Relaxed structures from a DFT study of the reaction Hf(NMe2)3* → Hf(NMe2)2* + NMe2* (further dissociation; following Hf(NMe2)4 → Hf(NMe2)3* + NMe2*; the grafted Hf is bonded to two O of the surface) on bare amorphous InGaZnO4

They can include metastable forms and reference structures, such as a clean host or a free molecule. Learned potentials proposed many of the starting structures, and made any amorphous part.

A slab (C8Ga12H30HfIn12N4O51Zn12), relaxed in r2SCAN+rVV10 with the first 49 atoms held:
130
Lattice="10.829 0 0 0.3179 10.7511 0 0 0 27.5" pbc="T T F"
H 6.159 1.301 6.038
H 9.985 6.903 6
O 6.706 1.677 6.732
H 1.831 8.44 6.737
O 10.09 6.826 6.95
O 8.868 9.608 7.05
H 6.772 5.285 7.134
O 2.513 8.651 7.381
H 3.297 10.146 7.561
Zn 3.717 7.121 7.902
Zn 6.086 3.032 8.03
O 6.423 4.947 7.963
O 2.601 5.678 8.016
In 7.698 0.346 8.124
Zn 0.766 6.134 8.088
Ga 9.493 8.29 8.071
O 3.888 10.652 8.162
O 5.386 7.717 8.442
O 4.489 2.702 9.114
O 0.259 7.92 9.051
O 1.716 3.176 9.243
Zn 1.709 9.127 9.236
Ga 4.83 9.322 9.173
O 7.258 2.042 9.269
In 2.622 1.39 9.402
H 9.552 5.044 9.396
O 10.501 5.272 9.447
O 6.345 10.305 9.376
O 8.415 7.617 9.45
In 3.377 4.463 9.578
In 6.727 6.307 9.645
O 9.246 10.389 9.787
O 0.994 0.127 9.881
O 3.435 8.629 10.243
In 5.629 1.426 10.6
O 8.09 4.944 10.619
O 4.987 5.459 10.582
Ga 10.218 0.599 10.681
O 9.913 2.411 10.734
Zn 8.079 2.971 10.749
In 10.23 7.105 10.838
In 7.68 9.351 10.783
In 0.573 3.853 10.89
O 3.678 0.929 11.12
O 2.184 5.177 11.183
Zn 4.381 7.154 11.381
O 6.287 7.765 11.385
O 6.467 2.804 11.964
Zn 2.419 8.977 11.968
O 0.58 8.487 11.906
O 6.609 0.103 11.974
O 10.418 5.551 12.184
O 1.564 2.391 12.261
Zn 5.727 4.583 12.299
Ga 8.695 5.008 12.417
O 8.775 8.314 12.365
O 10.039 0.361 12.556
Ga 2.943 1.253 12.834
O 3.216 7.308 12.959
Ga 10.237 9.323 13.053
In 2.398 5.337 13.217
O 7.188 5.713 13.191
Ga 7.134 7.559 13.179
O 8.991 3.403 13.266
O 2.915 10.205 13.294
In 6.472 1.289 13.604
O 4.315 4.611 13.636
In 10.832 2.294 13.652
O 4.4 1.697 13.902
O 5.808 8.577 14.037
Zn 3.94 8.677 14.21
O 1.078 4.253 14.394
O 1.51 1.378 14.845
Zn 1.645 10.252 14.845
O 6.595 2.973 14.941
Ga 4.725 3.304 14.869
O 10.648 9.55 14.851
Ga 8.346 3.435 15.036
O 8.036 7.813 15.018
O 7.298 0.002 15.071
Zn 9.157 0.249 15.277
O 9.555 2.07 15.426
Ga 6.814 9.163 15.475
O 9.108 4.923 15.823
O 2.801 9.015 15.84
Ga 0.208 4.766 15.943
O 11.002 6.655 15.911
Ga 9.09 6.8 16.107
H 4.393 6.794 16.376
In 2.159 2.419 16.501
O 3.952 3.331 16.458
Zn 1.641 7.568 16.508
O 5.626 9.377 16.826
O 0.869 3.793 17.284
H 3.729 5.432 17.29
C 4.069 6.471 17.372
H 0.972 10.478 17.418
H 9.282 9.345 17.462
Hf 3.931 9.42 17.656
N 2.505 0.648 17.917
N 8.754 7.35 17.866
N 3.006 7.369 17.903
H 4.947 6.493 18.031
C 9.46 8.56 18.208
C 1.146 0.193 18.279
H 10.565 8.426 18.283
H 0.511 1.026 18.607
H 8.452 5.411 18.615
H 4.051 1.814 18.77
C 8.966 6.334 18.885
C 3.056 1.458 19.04
H 2.117 5.81 19.021
H 10.033 6.087 19.038
H 6.623 9.159 19.027
H 1.466 10.212 19.105
H 2.42 2.333 19.234
C 2.545 6.808 19.177
H 9.132 8.951 19.182
H 1.777 7.444 19.622
N 4.602 9.325 19.599
H 8.569 6.676 19.85
H 3.376 6.721 19.885
C 6.016 9.194 19.929
H 3.124 0.882 19.965
H 6.202 8.272 20.501
H 2.753 9.364 20.627
H 6.355 10.034 20.554
C 3.827 9.297 20.821
H 4 8.375 21.395
H 4.093 10.134 21.484

A slab (C8Ga12H30HfIn12N4O51Zn12), relaxed in r2SCAN+rVV10 with the first 49 atoms held:
130
Lattice="10.829 0 0 0.3179 10.7511 0 0 0 27.5" pbc="T T F"
H 6.159 1.301 6.038
H 9.985 6.903 6
O 6.706 1.677 6.732
H 1.831 8.44 6.737
O 10.09 6.826 6.95
O 8.868 9.608 7.05
H 6.772 5.285 7.134
O 2.513 8.651 7.381
H 3.297 10.146 7.561
Zn 3.717 7.121 7.902
Zn 6.086 3.032 8.03
O 6.423 4.947 7.963
O 2.601 5.678 8.016
In 7.698 0.346 8.124
Zn 0.766 6.134 8.088
Ga 9.493 8.29 8.071
O 3.888 10.652 8.162
O 5.386 7.717 8.442
O 4.489 2.702 9.114
O 0.259 7.92 9.051
O 1.716 3.176 9.243
Zn 1.709 9.127 9.236
Ga 4.83 9.322 9.173
O 7.258 2.042 9.269
In 2.622 1.39 9.402
H 9.552 5.044 9.396
O 10.501 5.272 9.447
O 6.345 10.305 9.376
O 8.415 7.617 9.45
In 3.377 4.463 9.578
In 6.727 6.307 9.645
O 9.246 10.389 9.787
O 0.994 0.127 9.881
O 3.435 8.629 10.243
In 5.629 1.426 10.6
O 8.09 4.944 10.619
O 4.987 5.459 10.582
Ga 10.218 0.599 10.681
O 9.913 2.411 10.734
Zn 8.079 2.971 10.749
In 10.23 7.105 10.838
In 7.68 9.351 10.783
In 0.573 3.853 10.89
O 3.678 0.929 11.12
O 2.184 5.177 11.183
Zn 4.381 7.154 11.381
O 6.287 7.765 11.385
O 6.467 2.804 11.964
Zn 2.419 8.977 11.968
O 0.586 8.478 11.916
O 6.61 0.102 11.976
O 10.416 5.549 12.186
O 1.566 2.409 12.274
Zn 5.726 4.579 12.291
O 8.784 8.313 12.343
Ga 8.691 5.009 12.417
O 10.047 0.358 12.56
Ga 2.944 1.26 12.83
O 3.22 7.313 12.962
Ga 10.236 9.319 13.053
In 2.4 5.34 13.216
O 7.176 5.705 13.179
Ga 7.126 7.556 13.169
O 8.992 3.405 13.268
O 2.916 10.212 13.29
In 6.464 1.267 13.619
O 4.314 4.608 13.627
In 10.824 2.298 13.652
O 4.397 1.697 13.908
O 5.816 8.584 14.048
Zn 3.955 8.687 14.209
O 1.078 4.286 14.42
O 1.505 1.392 14.845
Zn 1.648 10.269 14.829
O 6.595 2.957 14.949
Ga 4.729 3.309 14.865
O 8.042 7.784 14.935
O 10.654 9.543 14.859
Ga 8.344 3.431 15.036
O 7.604 10.73 15.102
Zn 9.144 0.235 15.288
O 9.548 2.059 15.424
Ga 6.841 9.115 15.512
O 9.1 4.927 15.818
O 2.804 9.025 15.831
Ga 0.191 4.78 15.965
O 10.957 6.676 16.012
Ga 9.072 6.82 16.089
In 2.155 2.45 16.486
O 3.949 3.361 16.45
Zn 1.562 7.695 16.506
H 4.216 6.691 16.594
O 5.598 9.295 16.828
O 0.862 3.804 17.297
H 3.233 5.46 17.405
C 3.749 6.416 17.547
H 6.69 6.406 17.49
H 0.995 10.494 17.469
N 8.455 7.521 17.712
Hf 3.916 9.429 17.675
N 2.536 0.686 17.898
N 2.83 7.487 18.021
C 1.202 0.207 18.314
H 4.549 6.254 18.279
C 7.362 6.746 18.282
H 10.236 8.477 18.272
H 0.567 1.025 18.678
H 4.098 1.866 18.695
C 9.424 7.891 18.722
H 7.709 5.852 18.828
C 3.112 1.512 18.997
H 6.767 7.354 18.975
H 6.6 9.822 18.983
H 1.71 6.079 19.129
H 1.571 10.218 19.134
H 2.481 2.392 19.191
H 9.879 7.026 19.234
C 2.241 7.027 19.282
H 8.959 8.521 19.493
N 4.616 9.475 19.615
H 1.526 7.757 19.665
H 3.2 0.949 19.928
C 6.008 9.804 19.897
H 3.014 6.865 20.041
H 5.771 0.037 20.385
H 6.455 9.07 20.585
H 2.836 9.209 20.724
C 3.906 9.359 20.871
H 4.281 8.518 21.473
H 4.029 10.263 21.488

A slab (C8Ga12H30HfIn12N4O51Zn12), relaxed in r2SCAN+rVV10 with the first 49 atoms held:
130
Lattice="10.829 0 0 0.3179 10.7511 0 0 0 27.5" pbc="T T F"
H 6.159 1.301 6.038
H 9.985 6.903 6
O 6.706 1.677 6.732
H 1.831 8.44 6.737
O 10.09 6.826 6.95
O 8.868 9.608 7.05
H 6.772 5.285 7.134
O 2.513 8.651 7.381
H 3.297 10.146 7.561
Zn 3.717 7.121 7.902
Zn 6.086 3.032 8.03
O 6.423 4.947 7.963
O 2.601 5.678 8.016
In 7.698 0.346 8.124
Zn 0.766 6.134 8.088
Ga 9.493 8.29 8.071
O 3.888 10.652 8.162
O 5.386 7.717 8.442
O 4.489 2.702 9.114
O 0.259 7.92 9.051
O 1.716 3.176 9.243
Zn 1.709 9.127 9.236
Ga 4.83 9.322 9.173
O 7.258 2.042 9.269
In 2.622 1.39 9.402
H 9.552 5.044 9.396
O 10.501 5.272 9.447
O 6.345 10.305 9.376
O 8.415 7.617 9.45
In 3.377 4.463 9.578
In 6.727 6.307 9.645
O 9.246 10.389 9.787
O 0.994 0.127 9.881
O 3.435 8.629 10.243
In 5.629 1.426 10.6
O 8.09 4.944 10.619
O 4.987 5.459 10.582
Ga 10.218 0.599 10.681
O 9.913 2.411 10.734
Zn 8.079 2.971 10.749
In 10.23 7.105 10.838
In 7.68 9.351 10.783
In 0.573 3.853 10.89
O 3.678 0.929 11.12
O 2.184 5.177 11.183
Zn 4.381 7.154 11.381
O 6.287 7.765 11.385
O 6.467 2.804 11.964
Zn 2.419 8.977 11.968
O 0.578 8.487 11.91
O 6.614 0.106 11.974
O 10.417 5.551 12.183
O 1.56 2.388 12.256
Zn 5.731 4.585 12.292
Ga 8.694 5.01 12.418
O 8.771 8.317 12.376
O 10.039 0.36 12.557
Ga 2.942 1.258 12.833
O 3.214 7.31 12.958
Ga 10.236 9.324 13.059
In 2.397 5.337 13.215
O 7.186 5.715 13.189
Ga 7.131 7.56 13.185
O 8.99 3.404 13.267
O 2.912 10.209 13.291
In 6.471 1.29 13.606
In 10.825 2.288 13.646
O 4.317 4.615 13.624
O 4.4 1.702 13.902
O 5.805 8.596 14.025
Zn 3.94 8.682 14.201
O 1.084 4.243 14.389
O 1.511 1.385 14.838
Zn 1.644 10.263 14.837
O 6.598 2.972 14.943
Ga 4.732 3.315 14.862
O 10.647 9.554 14.861
Ga 8.349 3.436 15.039
O 8.005 7.796 15.042
O 7.282 0.006 15.089
Zn 9.143 0.241 15.302
O 9.552 2.063 15.424
Ga 6.797 9.166 15.478
O 9.111 4.924 15.822
O 11.002 6.67 15.819
O 2.809 9.022 15.828
Ga 0.207 4.778 15.929
Ga 9.117 6.803 16.113
O 3.952 3.363 16.445
In 2.16 2.447 16.479
Zn 1.604 7.606 16.459
H 4.374 6.771 16.584
O 5.619 9.332 16.85
O 0.883 3.823 17.273
H 3.503 5.446 17.37
H 1.005 10.532 17.441
C 3.908 6.453 17.525
H 10.24 8.925 17.675
Hf 3.903 9.416 17.66
N 2.558 0.685 17.883
N 8.944 7.3 17.901
H 8.546 9.423 17.861
N 2.865 7.423 17.958
C 9.3 8.668 18.18
C 1.23 0.192 18.299
H 4.699 6.387 18.283
H 7.513 5.849 18.379
H 6.861 7.504 18.377
C 7.747 6.891 18.612
H 0.61 0.991 18.724
H 4.13 1.844 18.691
C 3.139 1.497 18.988
H 1.797 5.905 18.969
H 6.451 9.979 19.065
H 1.61 10.157 19.076
H 2.517 2.382 19.187
C 2.237 6.888 19.174
H 9.449 8.829 19.258
H 1.437 7.549 19.516
N 4.493 9.428 19.633
H 7.907 6.958 19.697
H 3.219 0.923 19.913
H 2.971 6.777 19.979
C 5.857 9.827 19.965
H 5.545 0.011 20.545
H 6.355 9.062 20.578
H 2.708 9.002 20.677
C 3.757 9.23 20.863
H 4.178 8.408 21.461
H 3.792 10.129 21.498

A slab (C8Ga12H30HfIn12N4O51Zn12), relaxed in r2SCAN+rVV10 with the first 49 atoms held:
130
Lattice="10.829 0 0 0.3179 10.7511 0 0 0 27.5" pbc="T T F"
H 6.159 1.301 6.038
H 9.985 6.903 6
O 6.706 1.677 6.732
H 1.832 8.44 6.737
O 10.09 6.826 6.95
O 8.868 9.608 7.05
H 6.772 5.285 7.134
O 2.513 8.651 7.381
H 3.297 10.146 7.561
Zn 3.717 7.121 7.902
Zn 6.086 3.032 8.03
O 6.423 4.947 7.963
O 2.601 5.678 8.016
In 7.698 0.346 8.124
Zn 0.766 6.134 8.088
Ga 9.493 8.29 8.071
O 3.888 10.652 8.162
O 5.386 7.717 8.442
O 4.489 2.702 9.114
O 0.259 7.92 9.051
O 1.716 3.176 9.243
Zn 1.709 9.127 9.236
Ga 4.83 9.322 9.173
O 7.258 2.042 9.269
In 2.622 1.39 9.402
H 9.552 5.044 9.396
O 10.501 5.272 9.447
O 8.415 7.617 9.45
O 6.345 10.305 9.376
In 3.377 4.463 9.578
In 6.727 6.307 9.645
O 9.246 10.39 9.787
O 0.994 0.127 9.881
O 3.435 8.628 10.243
In 5.629 1.426 10.6
O 8.09 4.944 10.619
O 4.987 5.459 10.582
Ga 10.218 0.599 10.681
O 9.913 2.411 10.734
Zn 8.079 2.971 10.749
In 10.23 7.105 10.838
In 7.68 9.351 10.783
In 0.573 3.853 10.89
O 3.678 0.929 11.12
O 2.184 5.177 11.183
Zn 4.381 7.154 11.381
O 6.286 7.765 11.385
O 6.467 2.804 11.964
Zn 2.419 8.978 11.968
O 0.581 8.486 11.907
O 6.609 0.102 11.975
O 10.418 5.551 12.184
O 1.565 2.395 12.266
Zn 5.727 4.583 12.3
Ga 8.694 5.009 12.416
O 8.776 8.313 12.361
O 10.039 0.362 12.556
Ga 2.944 1.253 12.832
O 3.216 7.308 12.96
Ga 10.236 9.324 13.051
In 2.397 5.336 13.216
O 7.187 5.713 13.191
Ga 7.133 7.559 13.177
O 8.992 3.405 13.267
O 2.914 10.206 13.295
In 6.47 1.286 13.607
O 4.313 4.608 13.636
In 10.831 2.294 13.653
O 4.399 1.695 13.904
O 5.807 8.577 14.037
Zn 3.939 8.678 14.212
O 1.078 4.257 14.4
O 1.505 1.378 14.85
Zn 1.643 10.252 14.843
O 6.595 2.973 14.94
Ga 4.724 3.302 14.871
O 10.645 9.55 14.85
Ga 8.345 3.436 15.036
O 8.039 7.813 15.005
O 7.292 0 15.079
Zn 9.151 0.247 15.279
O 9.552 2.068 15.427
Ga 6.813 9.155 15.479
O 9.105 4.923 15.827
O 2.798 9.015 15.839
Ga 0.206 4.767 15.949
O 10.997 6.657 15.925
Ga 9.085 6.802 16.102
H 4.368 6.773 16.388
In 2.156 2.421 16.501
O 3.952 3.327 16.46
Zn 1.632 7.579 16.515
O 5.617 9.361 16.824
O 0.868 3.794 17.289
H 3.685 5.429 17.317
C 4.042 6.463 17.388
H 9.386 9.335 17.449
H 0.969 10.464 17.392
Hf 3.926 9.424 17.66
N 8.716 7.382 17.845
N 2.488 0.647 17.92
N 2.996 7.382 17.916
H 4.923 6.476 18.044
C 9.481 8.55 18.211
C 1.126 0.183 18.26
H 10.571 8.35 18.337
H 0.48 1.013 18.575
H 8.222 5.486 18.599
H 4.015 1.811 18.808
C 8.807 6.364 18.88
H 6.623 9.128 19.025
C 3.013 1.46 19.053
H 2.092 5.845 19.053
H 9.841 6.027 19.072
H 1.437 10.202 19.086
H 2.375 2.338 19.228
C 2.533 6.839 19.198
H 9.133 8.97 19.165
H 1.774 7.489 19.64
N 4.607 9.343 19.6
H 8.407 6.75 19.827
H 3.366 6.75 19.903
C 6.019 9.18 19.929
H 3.055 0.889 19.982
H 6.186 8.256 20.504
H 2.761 9.423 20.629
H 6.378 10.015 20.55
C 3.833 9.332 20.823
H 3.984 8.408 21.4
H 4.117 10.165 21.484

A slab (C8Ga12H30HfIn12N4O51Zn12), relaxed in r2SCAN+rVV10 with the first 49 atoms held:
130
Lattice="10.829 0 0 0.3179 10.7511 0 0 0 27.5" pbc="T T F"
H 6.159 1.301 6.038
H 9.985 6.903 6
O 6.706 1.677 6.732
H 1.832 8.44 6.737
O 10.09 6.826 6.95
O 8.868 9.608 7.05
H 6.772 5.285 7.134
O 2.513 8.651 7.381
H 3.297 10.146 7.561
Zn 3.717 7.121 7.902
Zn 6.086 3.032 8.03
O 6.423 4.947 7.963
O 2.601 5.678 8.016
In 7.698 0.346 8.124
Zn 0.766 6.134 8.088
Ga 9.493 8.29 8.071
O 3.888 10.652 8.162
O 5.386 7.717 8.442
O 4.489 2.702 9.114
O 0.259 7.92 9.051
O 1.716 3.176 9.243
Zn 1.709 9.127 9.236
Ga 4.83 9.322 9.173
O 7.258 2.042 9.269
In 2.622 1.39 9.402
H 9.552 5.044 9.396
O 10.501 5.272 9.447
O 8.415 7.617 9.45
O 6.345 10.305 9.376
In 3.377 4.463 9.578
In 6.727 6.307 9.645
O 9.246 10.39 9.787
O 0.994 0.127 9.881
O 3.435 8.628 10.243
In 5.629 1.426 10.6
O 8.09 4.944 10.619
O 4.987 5.459 10.582
Ga 10.218 0.599 10.681
O 9.913 2.411 10.734
Zn 8.079 2.971 10.749
In 10.23 7.105 10.838
In 7.68 9.351 10.783
In 0.573 3.853 10.89
O 3.678 0.929 11.12
O 2.184 5.177 11.183
Zn 4.381 7.154 11.381
O 6.286 7.765 11.385
O 6.467 2.804 11.964
Zn 2.419 8.978 11.968
O 0.581 8.485 11.908
O 6.607 0.102 11.974
O 10.418 5.551 12.184
O 1.564 2.393 12.264
Zn 5.726 4.582 12.298
Ga 8.694 5.009 12.417
O 8.776 8.314 12.362
O 10.038 0.363 12.556
Ga 2.944 1.253 12.832
O 3.216 7.309 12.96
Ga 10.237 9.324 13.052
In 2.397 5.337 13.216
O 7.187 5.712 13.191
Ga 7.133 7.558 13.177
O 8.992 3.405 13.269
O 2.916 10.206 13.295
In 6.47 1.285 13.607
O 4.314 4.609 13.634
In 10.831 2.295 13.653
O 4.399 1.696 13.904
O 5.809 8.576 14.037
Zn 3.941 8.679 14.212
O 1.077 4.256 14.397
Zn 1.645 10.252 14.844
O 1.506 1.378 14.851
O 6.595 2.971 14.942
Ga 4.725 3.304 14.869
O 10.647 9.55 14.851
Ga 8.345 3.435 15.038
O 8.04 7.81 15.007
O 7.615 10.749 15.075
Zn 9.155 0.248 15.278
O 9.553 2.069 15.428
Ga 6.817 9.155 15.477
O 9.106 4.924 15.828
O 2.801 9.014 15.84
Ga 0.206 4.765 15.947
O 11 6.655 15.915
Ga 9.09 6.802 16.104
H 4.373 6.774 16.398
In 2.159 2.421 16.502
O 3.953 3.332 16.458
Zn 1.632 7.577 16.513
O 5.621 9.363 16.822
O 0.869 3.793 17.287
H 3.688 5.43 17.324
C 4.043 6.464 17.397
H 9.398 9.342 17.437
H 0.977 10.474 17.416
Hf 3.93 9.422 17.659
N 8.736 7.39 17.848
N 2.505 0.65 17.92
N 2.992 7.383 17.918
H 4.92 6.481 18.058
C 9.5 8.56 18.201
C 1.145 0.193 18.278
H 10.593 8.364 18.32
H 0.506 1.026 18.598
H 8.263 5.493 18.614
H 4.046 1.817 18.777
C 8.837 6.38 18.889
C 3.051 1.462 19.044
H 6.63 9.107 19.015
H 2.078 5.85 19.054
H 9.875 6.056 19.086
H 1.463 10.215 19.105
H 2.414 2.339 19.233
C 2.524 6.842 19.198
H 9.16 8.985 19.156
H 1.767 7.496 19.638
N 4.616 9.331 19.598
H 8.431 6.768 19.833
H 3.354 6.75 19.906
C 6.029 9.164 19.921
H 3.114 0.889 19.97
H 6.194 8.242 20.498
H 6.394 9.999 20.538
H 2.776 9.415 20.637
C 3.848 9.324 20.825
H 4.003 8.4 21.401
H 4.138 10.157 21.484

A slab (C8Ga12H30HfIn12N4O51Zn12), relaxed in r2SCAN+rVV10 with the first 49 atoms held:
130
Lattice="10.829 0 0 0.3179 10.7511 0 0 0 27.5" pbc="T T F"
H 6.159 1.301 6.038
H 9.985 6.903 6
O 6.706 1.677 6.732
H 1.832 8.44 6.737
O 10.09 6.826 6.95
O 8.868 9.608 7.05
H 6.772 5.285 7.134
O 2.513 8.651 7.381
H 3.297 10.146 7.561
Zn 3.717 7.121 7.902
Zn 6.086 3.032 8.03
O 6.423 4.947 7.963
O 2.601 5.678 8.016
In 7.698 0.346 8.124
Zn 0.766 6.134 8.088
Ga 9.493 8.29 8.071
O 3.888 10.652 8.162
O 5.386 7.717 8.442
O 4.489 2.702 9.114
O 0.259 7.92 9.051
O 1.716 3.176 9.243
Zn 1.709 9.127 9.236
Ga 4.83 9.322 9.173
O 7.258 2.042 9.269
In 2.622 1.39 9.402
H 9.552 5.044 9.396
O 10.501 5.272 9.447
O 8.415 7.617 9.45
O 6.345 10.305 9.376
In 3.377 4.463 9.578
In 6.727 6.307 9.645
O 9.246 10.39 9.787
O 0.994 0.127 9.881
O 3.435 8.628 10.243
In 5.629 1.426 10.6
O 8.09 4.944 10.619
O 4.987 5.459 10.582
Ga 10.218 0.599 10.681
O 9.913 2.411 10.734
Zn 8.079 2.971 10.749
In 10.23 7.105 10.838
In 7.68 9.351 10.783
In 0.573 3.853 10.89
O 3.678 0.929 11.12
O 2.184 5.177 11.183
Zn 4.381 7.154 11.381
O 6.286 7.765 11.385
O 6.467 2.804 11.964
Zn 2.419 8.978 11.968
O 0.558 8.526 11.883
O 6.583 0.098 11.98
Zn 5.762 4.603 12.244
O 10.413 5.549 12.182
O 1.529 2.24 12.368
Ga 8.673 5.063 12.416
O 8.757 8.316 12.391
O 9.967 0.374 12.541
Ga 2.986 1.165 12.812
O 3.173 7.289 12.917
Ga 10.216 9.333 13.049
O 8.87 3.42 13.211
In 2.355 5.313 13.242
O 7.172 5.746 13.201
Ga 7.124 7.592 13.233
O 2.784 10.214 13.387
In 10.655 2.305 13.512
O 4.287 4.583 13.461
In 6.45 1.295 13.612
O 4.363 1.673 13.941
O 5.771 8.586 14.055
O 0.971 4.13 14.279
Zn 3.904 8.479 14.284
Ga 4.666 3.362 14.777
O 10.588 9.57 14.841
O 6.541 2.983 14.961
Ga 8.295 3.481 15.016
Zn 1.591 10.086 14.981
O 7.248 0.024 15.087
O 7.996 7.849 15.118
Zn 9.092 0.236 15.312
O 9.552 2.062 15.306
Ga 6.719 9.202 15.539
O 9.107 4.951 15.749
O 2.781 8.684 15.849
Ga 0.193 4.685 15.866
O 0.285 6.569 15.864
Ga 9.225 6.871 16.114
O 2.059 0.617 16.176
O 3.688 3.79 16.164
Zn 1.925 7.1 16.675
O 5.469 9.598 16.789
In 2.331 2.565 17
H 4.755 7.168 17.049
H 5.428 1.743 17.123
O 0.66 3.655 17.245
Hf 3.639 10.127 17.201
H 4.903 5.444 17.449
H 8.171 9.235 17.644
C 4.481 6.404 17.779
N 3.05 6.322 17.941
N 9.111 7.372 17.894
H 0.835 9.595 18.134
C 5.086 1.834 18.154
N 3.691 1.376 18.292
C 8.2 8.39 18.348
H 5.204 2.881 18.456
H 10.058 5.605 18.535
H 7.16 8.052 18.497
H 3.139 4.357 18.713
H 4.969 6.671 18.734
H 5.741 1.214 18.78
C 2.697 5.351 18.932
C 9.364 6.366 18.904
N 2.801 9.33 18.853
H 1.62 5.224 19.018
C 1.367 9.204 19.01
H 1.066 8.152 19.136
H 8.45 5.842 19.232
H 8.543 8.808 19.306
C 3.314 1.455 19.711
H 9.812 6.821 19.8
H 4.601 8.911 19.847
H 2.279 1.139 19.853
H 3.106 5.63 19.92
H 1 9.754 19.89
C 3.521 8.815 19.994
H 3.424 2.478 20.095
H 3.298 7.755 20.16
H 3.952 0.806 20.323
H 3.257 9.363 20.912

A slab (C8Ga12H30HfIn12N4O51Zn12), relaxed in r2SCAN+rVV10 with the first 49 atoms held:
130
Lattice="10.829 0 0 0.3179 10.7511 0 0 0 27.5" pbc="T T F"
H 6.159 1.301 6.038
H 9.985 6.903 6
O 6.706 1.677 6.732
H 1.832 8.44 6.737
O 10.09 6.826 6.95
O 8.868 9.608 7.05
H 6.772 5.285 7.134
O 2.513 8.651 7.381
H 3.297 10.146 7.561
Zn 3.717 7.121 7.902
Zn 6.086 3.032 8.03
O 6.423 4.947 7.963
O 2.601 5.678 8.016
In 7.698 0.346 8.124
Zn 0.766 6.134 8.088
Ga 9.493 8.29 8.071
O 3.888 10.652 8.162
O 5.386 7.717 8.442
O 4.489 2.702 9.114
O 0.259 7.92 9.051
O 1.716 3.176 9.243
Zn 1.709 9.127 9.236
Ga 4.83 9.322 9.173
O 7.258 2.042 9.269
In 2.622 1.39 9.402
H 9.552 5.044 9.396
O 10.501 5.272 9.447
O 8.415 7.617 9.45
O 6.345 10.305 9.376
In 3.377 4.463 9.578
In 6.727 6.307 9.645
O 9.246 10.39 9.787
O 0.994 0.127 9.881
O 3.435 8.628 10.243
In 5.629 1.426 10.6
O 8.09 4.944 10.619
O 4.987 5.459 10.582
Ga 10.218 0.599 10.681
O 9.913 2.411 10.734
Zn 8.079 2.971 10.749
In 10.23 7.105 10.838
In 7.68 9.351 10.783
In 0.573 3.853 10.89
O 3.678 0.929 11.12
O 2.184 5.177 11.183
Zn 4.381 7.154 11.381
O 6.286 7.765 11.385
O 6.467 2.804 11.964
Zn 2.419 8.978 11.968
O 0.558 8.524 11.889
O 6.58 0.096 11.984
Zn 5.758 4.603 12.243
O 10.415 5.549 12.187
O 1.534 2.246 12.373
Ga 8.673 5.063 12.414
O 8.755 8.317 12.397
O 9.969 0.375 12.544
Ga 2.991 1.17 12.811
O 3.173 7.29 12.92
Ga 10.215 9.333 13.051
O 8.871 3.422 13.217
In 2.352 5.313 13.239
O 7.172 5.745 13.205
Ga 7.122 7.591 13.228
O 2.793 10.215 13.389
In 10.655 2.307 13.51
O 4.286 4.587 13.472
In 6.451 1.297 13.613
O 4.362 1.676 13.951
O 5.778 8.588 14.06
O 0.982 4.122 14.298
Zn 3.908 8.494 14.268
Ga 4.671 3.366 14.783
O 10.592 9.572 14.845
O 6.544 2.983 14.968
Ga 8.299 3.48 15.02
Zn 1.592 10.093 14.971
O 7.251 0.03 15.095
O 7.999 7.847 15.129
Zn 9.097 0.241 15.312
O 9.562 2.067 15.315
Ga 6.728 9.204 15.539
O 9.109 4.946 15.766
O 2.789 8.691 15.848
Ga 0.191 4.678 15.876
O 0.283 6.564 15.879
Ga 9.219 6.866 16.125
O 2.061 0.612 16.18
O 3.721 3.785 16.196
Zn 1.918 7.125 16.652
O 5.476 9.597 16.794
In 2.335 2.557 16.98
H 4.766 7.163 17.004
H 5.436 1.739 17.143
Hf 3.648 10.124 17.2
O 0.685 3.669 17.266
H 4.909 5.438 17.416
C 4.495 6.403 17.74
H 8.162 9.219 17.672
N 3.067 6.316 17.902
N 9.11 7.359 17.909
H 0.853 9.548 18.143
C 5.085 1.823 18.172
N 3.687 1.37 18.296
C 8.197 8.372 18.371
H 5.205 2.869 18.48
H 10.051 5.584 18.537
H 7.158 8.027 18.519
H 3.177 4.391 18.74
H 4.981 6.674 18.693
H 5.734 1.199 18.8
C 2.709 5.377 18.922
C 9.36 6.345 18.912
N 2.824 9.302 18.853
H 1.633 5.232 18.985
C 1.392 9.171 19.021
H 8.445 5.82 19.236
H 1.093 8.12 19.165
H 8.539 8.785 19.331
C 3.295 1.451 19.709
H 2.26 1.131 19.84
H 9.81 6.791 19.812
H 4.633 8.923 19.847
H 3.093 5.7 19.905
H 1.027 9.732 19.895
C 3.555 8.82 20.002
H 3.394 2.476 20.092
H 3.344 7.761 20.198
H 3.929 0.809 20.331
H 3.29 9.383 20.909
